Relaxed point defects in HfVP (Pnma)

Each is one defect in a periodic cell, named by the atoms that it adds and removes. Nearby atoms may have rearranged, and its site needn't be the most stable one. Unless it was free, the lattice is the bulk crystal's, which may come from another functional.

One interstitial H atom (HHf16P16V16), relaxed in r2SCAN with the lattice free:
49
Lattice="6.5634 6.9442 -0.0112 -6.5634 6.9442 0.0112 6.55 0 7.8327" pbc="T T T"
V 2.438 2.596 0.463
V -4.131 6.073 0.471
V 2.427 6.073 0.466
V 2.438 9.551 0.463
H 0.673 13.017 0.465
P -1.695 6.073 1.104
P 4.816 6.073 1.121
P -1.704 9.542 1.105
P 4.859 9.549 1.093
Hf 0.276 4.333 1.338
Hf 0.276 7.813 1.338
Hf 6.827 7.827 1.348
Hf 0.264 11.263 1.359
Hf 3.549 4.329 2.618
Hf -3.012 7.808 2.62
Hf 3.549 7.817 2.618
Hf 3.551 11.283 2.609
P 1.584 2.601 2.855
P 1.581 6.073 2.851
P 8.159 6.073 2.898
P 1.584 9.545 2.855
V -0.846 6.073 3.486
V 5.72 6.073 3.477
V -0.847 9.543 3.493
V 5.717 9.548 3.481
V 0.852 4.335 4.38
V 7.415 4.328 4.383
V 0.852 7.811 4.38
V 7.415 7.819 4.383
P 4.991 0.862 5.012
P 4.992 4.335 5.016
P 4.992 7.811 5.016
P 4.991 11.284 5.012
Hf 3.023 6.073 5.248
Hf 3.026 2.59 5.25
Hf 9.588 6.073 5.253
Hf 3.026 9.556 5.25
Hf 6.299 2.596 6.533
Hf -0.257 6.073 6.52
Hf 6.298 6.073 6.53
Hf 6.299 9.551 6.533
P 1.734 4.311 6.73
P 1.734 7.835 6.73
P 8.272 4.337 6.765
P 8.272 7.81 6.765
V 4.135 4.34 7.404
V 4.135 7.806 7.404
V 10.704 7.801 7.397
V 4.14 11.29 7.408
